Relaxed surfaces of AlCo2Fe2 (I4/mmm)

Miller indices refer to the conventional cell with roughly a = 2.9 Å, c = 14.3 Å. A slab's termination, or an adsorbate's site, needn't be the most stable one. Unless it was free, the lattice is the bulk crystal's, which may come from another functional.

A (110) slab with Al6Co4 beyond the crystal's formula (10 Al, 12 Co and 8 Fe atoms, net moment 36.8 μB), relaxed in r2SCAN:
30
Lattice="4.0162 0 0 -2.0081 7.1575 0 0 0 24.1806" pbc="T T F"
Al 0 0 7.026
Al 0 2.773 6.993
Al 2.008 4.384 6.993
Co 2.008 1.441 7.091
Co 0 5.716 7.091
Al 2.008 0 9.067
Co 0 1.477 9.093
Fe 2.008 2.789 9.072
Fe 0 4.368 9.072
Co 2.008 5.681 9.093
Al 0 0 11.091
Co 2.008 1.492 11.086
Fe 0 2.822 11.08
Fe 2.008 4.335 11.08
Co 0 5.666 11.086
Al 2.008 0 13.089
Co 0 1.492 13.095
Fe 2.008 2.822 13.1
Fe 0 4.335 13.1
Co 2.008 5.666 13.095
Al 0 0 15.114
Co 2.008 1.477 15.088
Fe 0 2.789 15.109
Fe 2.008 4.368 15.109
Co 0 5.681 15.088
Co 0 1.441 17.089
Co 2.008 5.716 17.089
Al 2.008 0 17.155
Al 2.008 2.773 17.187
Al 0 4.384 17.187

A (110) slab with Al9Co6 beyond the crystal's formula (18 Al, 24 Co and 18 Fe atoms, net moment 79.9 μB), relaxed in r2SCAN:
60
Lattice="4.0162 0 0 0 14.3149 0 0 0 24.1806" pbc="T T F"
Al 0 2.78 6.996
Al 2.008 4.404 6.986
Al 2.008 7.19 7.014
Al 0 11.489 7.02
Al 0 14.308 7.035
Co 2.008 1.443 7.086
Co 0 5.732 7.104
Co 0 8.654 7.127
Fe 2.008 9.926 7.132
Co 2.008 12.881 7.074
Fe 2.008 11.511 9.032
Co 0 1.482 9.094
Fe 2.008 2.791 9.064
Fe 0 4.374 9.074
Co 2.008 5.686 9.093
Al 0 7.154 9.087
Co 2.008 8.63 9.099
Fe 0 9.973 9.096
Co 0 12.857 9.1
Al 2.008 14.307 9.062
Al 0 -0.001 11.093
Co 2.008 1.491 11.079
Fe 0 2.821 11.08
Fe 2.008 4.331 11.081
Co 0 5.663 11.088
Al 2.008 7.155 11.098
Co 0 8.65 11.094
Fe 2.008 9.984 11.075
Fe 0 11.504 11.081
Co 2.008 12.821 11.084
Al 2.008 0.001 13.088
Co 0 1.494 13.096
Fe 2.008 2.811 13.099
Fe 0 4.331 13.106
Co 2.008 5.665 13.087
Al 0 7.16 13.082
Co 2.008 8.652 13.092
Fe 0 9.984 13.1
Fe 2.008 11.494 13.101
Co 0 12.824 13.101
Al 0 0.008 15.119
Co 2.008 1.458 15.081
Fe 0 2.804 15.149
Fe 2.008 4.342 15.084
Co 0 5.685 15.082
Al 2.008 7.161 15.093
Co 0 8.629 15.088
Fe 2.008 9.941 15.107
Fe 0 11.524 15.116
Co 2.008 12.833 15.087
Fe 0 4.389 17.049
Al 2.008 0.007 17.145
Co 0 1.434 17.106
Co 2.008 5.661 17.054
Co 2.008 8.583 17.077
Co 0 12.871 17.095
Al 2.008 2.825 17.161
Al 0 7.125 17.166
Al 0 9.911 17.194
Al 2.008 11.535 17.185

A (110) slab with Al3Co2 beyond the crystal's formula (8 Al, 12 Co and 10 Fe atoms, net moment 43.1 μB), relaxed in r2SCAN:
30
Lattice="4.0162 0 0 -2.0081 7.1575 0 0 0 24.1806" pbc="T T F"
Al 0 0.024 7.024
Al 2.008 4.347 7.017
Co 2.008 1.497 7.121
Fe 0 2.773 7.135
Co 0 5.74 7.081
Fe 0 4.359 9.03
Co 0 1.476 9.098
Fe 2.008 2.817 9.092
Co 2.008 5.705 9.098
Al 0 7.145 9.082
Co 2.008 1.49 11.087
Fe 0 2.825 11.075
Fe 2.008 4.342 11.081
Co 0 5.661 11.085
Al 2.008 7.155 11.1
Al 2.008 0.003 13.08
Co 0 1.496 13.095
Fe 2.008 2.815 13.099
Fe 0 4.332 13.105
Co 2.008 5.667 13.094
Al 0 0.013 15.098
Co 2.008 1.453 15.082
Fe 2.008 4.34 15.088
Co 0 5.681 15.083
Fe 0 2.799 15.151
Fe 0 4.384 17.046
Co 0 1.417 17.1
Co 2.008 5.66 17.06
Al 2.008 2.811 17.163
Al 0 7.134 17.156

A (110) slab with Al3Co2 beyond the crystal's formula (14 Al, 24 Co and 22 Fe atoms, net moment 93.5 μB), relaxed in r2SCAN:
60
Lattice="4.0162 0 0 0 14.3149 0 0 0 24.1806" pbc="T T F"
Al 0 0.006 6.988
Al 2.008 4.34 7.011
Al 2.008 7.177 7.018
Co 2.008 1.488 7.132
Fe 0 2.758 7.118
Co 0 5.736 7.073
Co 0 8.656 7.114
Fe 2.008 9.958 7.124
Fe 0 11.54 7.11
Co 2.008 12.836 7.132
Fe 0 4.357 9.02
Co 0 1.467 9.089
Fe 2.008 2.814 9.087
Co 2.008 5.702 9.093
Al 0 7.146 9.076
Co 2.008 8.644 9.091
Fe 0 9.983 9.073
Fe 2.008 11.497 9.077
Co 0 12.84 9.088
Al 2.008 14.313 9.102
Al 0 0 11.104
Co 2.008 1.491 11.088
Fe 0 2.828 11.066
Fe 2.008 4.345 11.075
Co 0 5.665 11.077
Al 2.008 7.155 11.098
Co 0 8.648 11.084
Fe 2.008 9.974 11.094
Fe 0 11.494 11.092
Co 2.008 12.821 11.093
Al 2.008 0 13.076
Co 0 1.494 13.088
Fe 2.008 2.821 13.088
Fe 0 4.341 13.087
Co 2.008 5.666 13.097
Al 0 7.159 13.082
Co 2.008 8.65 13.103
Fe 0 9.97 13.106
Fe 2.008 11.487 13.114
Co 0 12.824 13.092
Al 0 0.002 15.079
Co 2.008 1.475 15.092
Fe 0 2.818 15.104
Fe 2.008 4.332 15.108
Co 0 5.671 15.089
Al 2.008 7.169 15.105
Co 0 8.613 15.088
Fe 0 11.501 15.094
Co 2.008 12.848 15.092
Fe 2.008 9.958 15.161
Co 0 1.479 17.049
Co 0 12.827 17.049
Fe 2.008 2.775 17.071
Fe 0 4.357 17.057
Co 2.008 5.659 17.067
Co 2.008 8.579 17.108
Fe 2.008 11.557 17.062
Al 0 7.138 17.162
Al 0 9.975 17.169
Al 2.008 14.309 17.192

A (110) slab with Al3Fe12 beyond the crystal's formula (12 Al, 18 Co and 30 Fe atoms, net moment 105.9 μB), relaxed in r2SCAN:
60
Lattice="7.4338 0 0 2.1698 7.7338 0 0 0 24.1806" pbc="T T F"
Al 7.424 0.025 6.983
Fe 2.008 1.519 6.993
Al 8.498 3.851 6.978
Fe 3.051 5.407 7.026
Fe 7.62 6.206 7.012
Fe 4.714 0.794 7.103
Co 6.569 2.328 7.134
Fe 3.802 3.113 7.082
Fe 5.786 4.602 7.102
Fe 4.925 6.956 7.089
Co 6.008 0.398 9.075
Fe 3.253 1.175 9.07
Al 0.547 1.931 9.099
Fe 5.269 2.694 9.073
Co 2.516 3.467 9.064
Co 7.097 4.269 9.075
Fe 4.338 5.039 9.069
Al 1.629 5.802 9.111
Fe 6.361 6.558 9.072
Co 3.605 7.329 9.06
Al 0.004 0.001 11.09
Fe 4.721 0.762 11.084
Co 1.973 1.532 11.09
Co 6.544 2.335 11.089
Fe 3.797 3.106 11.086
Al 1.086 3.865 11.091
Fe 5.806 4.628 11.083
Co 3.06 5.399 11.092
Co 7.631 6.202 11.091
Fe 4.884 6.972 11.08
Co 6.003 0.402 13.091
Fe 3.256 1.172 13.097
Al 7.973 1.933 13.09
Fe 5.263 2.695 13.101
Co 2.515 3.465 13.09
Co 7.086 4.269 13.088
Fe 4.341 5.039 13.098
Al 9.06 5.802 13.09
Fe 6.349 6.561 13.095
Co 3.602 7.332 13.091
Al 7.429 0.002 15.081
Fe 4.724 0.759 15.111
Co 1.969 1.536 15.106
Co 6.541 2.338 15.121
Fe 3.785 3.11 15.108
Al 8.517 3.866 15.069
Fe 5.808 4.628 15.112
Co 3.049 5.399 15.106
Co 7.63 6.2 15.117
Fe 4.877 6.974 15.107
Co 3.577 7.339 17.047
Fe 3.263 1.139 17.078
Fe 5.221 2.712 17.091
Fe 4.36 5.065 17.078
Fe 6.344 6.554 17.099
Fe 5.969 0.415 17.187
Al 0.552 1.908 17.197
Fe 2.526 3.461 17.169
Fe 7.096 4.261 17.154
Al 1.648 5.816 17.202

A (110) slab with AlFe4 beyond the crystal's formula (6 Al, 10 Co and 14 Fe atoms, net moment 51.8 μB), relaxed in r2SCAN:
30
Lattice="4.0162 0 0 -2.0081 7.1575 0 0 0 24.1806" pbc="T T F"
Fe 2.008 1.516 7.001
Al 2.008 7.131 6.985
Fe 0 2.839 7.076
Fe 2.008 4.341 7.118
Co 0 5.685 7.124
Al 2.008 0.004 9.096
Co 0 1.491 9.062
Fe 2.008 2.817 9.071
Fe 0 4.347 9.074
Co 2.008 5.683 9.087
Al 0 0.004 11.093
Co 2.008 1.486 11.091
Fe 0 2.817 11.083
Fe 2.008 4.338 11.086
Co 0 5.67 11.088
Co 0 1.488 13.092
Fe 2.008 2.82 13.095
Fe 0 4.34 13.097
Co 2.008 5.672 13.09
Al 0 7.153 13.087
Co 2.008 1.474 15.094
Fe 0 2.81 15.107
Fe 2.008 4.34 15.11
Co 0 5.667 15.119
Al 2.008 7.154 15.084
Co 0 1.472 17.056
Fe 2.008 2.817 17.063
Fe 0 4.318 17.105
Al 2.008 0.026 17.195
Fe 2.008 5.642 17.18

A (110) slab with Al2Fe8 beyond the crystal's formula (6 Al, 8 Co and 16 Fe atoms, net moment 53.6 μB), relaxed in r2SCAN:
30
Lattice="4.0162 0 0 -2.0081 7.1575 0 0 0 24.1806" pbc="T T F"
Al 0 0 6.979
Fe 2.008 1.489 7.03
Fe 0 5.668 7.03
Fe 0 2.852 7.095
Fe 2.008 4.306 7.095
Al 2.008 0 9.115
Co 0 1.485 9.065
Fe 2.008 2.812 9.075
Fe 0 4.346 9.075
Co 2.008 5.672 9.065
Al 0 0 11.09
Co 2.008 1.487 11.092
Fe 0 2.818 11.083
Fe 2.008 4.339 11.083
Co 0 5.671 11.092
Al 2.008 0 13.091
Co 0 1.487 13.088
Fe 2.008 2.818 13.097
Fe 0 4.339 13.097
Co 2.008 5.671 13.088
Al 0 0 15.066
Co 2.008 1.485 15.116
Fe 0 2.812 15.106
Fe 2.008 4.346 15.106
Co 0 5.672 15.116
Fe 2.008 2.852 17.085
Fe 0 4.306 17.085
Al 2.008 0 17.201
Fe 0 1.489 17.151
Fe 2.008 5.668 17.151

A (110) slab with AlFe4 beyond the crystal's formula (12 Al, 22 Co and 26 Fe atoms, net moment 102.6 μB), relaxed in r2SCAN:
60
Lattice="7.4338 0 0 2.1698 7.7338 0 0 0 24.1806" pbc="T T F"
Al 7.43 0.025 6.98
Al 8.504 3.848 6.982
Fe 3.102 5.387 7.001
Fe 4.758 0.741 7.115
Co 1.964 1.534 7.119
Co 6.54 2.34 7.117
Fe 3.786 3.075 7.093
Fe 5.806 4.638 7.105
Co 7.654 6.192 7.122
Fe 4.886 7.004 7.093
Co 6.018 0.396 9.086
Fe 3.256 1.171 9.068
Al 7.976 1.935 9.091
Fe 5.264 2.693 9.067
Co 2.515 3.468 9.07
Co 7.096 4.268 9.079
Fe 4.339 5.041 9.07
Al 1.632 5.797 9.097
Fe 6.353 6.562 9.069
Co 3.595 7.331 9.072
Al 0.003 0 11.098
Fe 4.72 0.761 11.086
Co 1.975 1.532 11.085
Co 6.542 2.336 11.085
Fe 3.798 3.106 11.083
Al 1.085 3.866 11.094
Fe 5.804 4.628 11.082
Co 3.059 5.398 11.091
Co 7.629 6.203 11.087
Fe 4.882 6.973 11.083
Co 6.001 0.402 13.096
Fe 3.256 1.172 13.094
Al 7.973 1.934 13.082
Fe 5.264 2.694 13.098
Co 2.518 3.464 13.093
Co 7.087 4.269 13.09
Fe 4.342 5.039 13.099
Al 9.061 5.801 13.087
Fe 6.348 6.562 13.097
Co 3.604 7.332 13.096
Fe 4.72 0.763 15.113
Co 1.959 1.537 15.095
Co 6.551 2.336 15.109
Fe 3.793 3.105 15.112
Al 8.514 3.87 15.084
Fe 5.807 4.627 15.11
Co 3.05 5.4 15.102
Co 7.632 6.199 15.11
Fe 4.882 6.975 15.114
Al 2.17 7.732 15.09
Co 6.012 0.399 17.062
Fe 3.218 1.193 17.066
Fe 5.26 2.663 17.088
Co 2.492 3.476 17.058
Fe 4.34 5.03 17.076
Fe 6.36 6.592 17.088
Co 3.606 7.328 17.063
Al 0.546 1.909 17.201
Fe 7.044 4.281 17.179
Al 1.642 5.819 17.198

A (110) slab (6 Al, 12 Co and 12 Fe atoms, net moment 50.3 μB), relaxed in r2SCAN:
30
Lattice="4.0162 0 0 -2.0081 7.1575 0 0 0 24.1806" pbc="T T F"
Al 0 0 6.977
Co 2.008 1.486 7.125
Fe 0 2.781 7.104
Fe 2.008 4.376 7.104
Co 0 5.671 7.125
Al 2.008 0 9.093
Co 0 1.475 9.081
Fe 2.008 2.821 9.066
Fe 0 4.337 9.066
Co 2.008 5.683 9.081
Al 0 0 11.101
Co 2.008 1.49 11.085
Fe 0 2.819 11.084
Fe 2.008 4.338 11.084
Co 0 5.668 11.085
Al 2.008 0 13.08
Co 0 1.49 13.096
Fe 2.008 2.819 13.097
Fe 0 4.338 13.097
Co 2.009 5.668 13.096
Al 0 0 15.087
Co 2.008 1.475 15.1
Fe 0 2.821 15.114
Fe 2.008 4.337 15.114
Co 0 5.683 15.1
Co 0 1.486 17.056
Fe 2.008 2.781 17.076
Fe 0 4.376 17.076
Co 2.008 5.671 17.056
Al 2.008 0 17.204

A (110) slab with Al6Fe4 beyond the crystal's formula (10 Al, 8 Co and 12 Fe atoms, net moment 43.5 μB), relaxed in r2SCAN:
30
Lattice="4.0162 0 0 -2.0081 7.1575 0 0 0 24.1806" pbc="T T F"
Al 2.007 1.612 6.717
Al 0.001 5.545 6.717
Al 0 0 7.012
Fe 0 2.927 7.098
Fe 2.008 4.231 7.098
Co 0 1.473 9.029
Co 2.008 5.684 9.029
Al 2.008 0 9.127
Fe 2.008 2.802 9.081
Fe 0 4.355 9.081
Al 0 0 11.09
Co 2.008 1.484 11.091
Fe 0 2.816 11.074
Fe 2.008 4.342 11.074
Co 0 5.673 11.091
Al 2.008 0 13.091
Co 0 1.484 13.089
Fe 2.008 2.816 13.107
Fe 0 4.342 13.107
Co 2.008 5.673 13.089
Al 0 0 15.053
Fe 0 2.802 15.099
Fe 2.008 4.355 15.099
Co 2.008 1.473 15.152
Co 0 5.684 15.152
Fe 2.008 2.927 17.082
Fe 0 4.231 17.082
Al 2.008 0 17.168
Al -0.001 1.612 17.464
Al 2.009 5.545 17.464
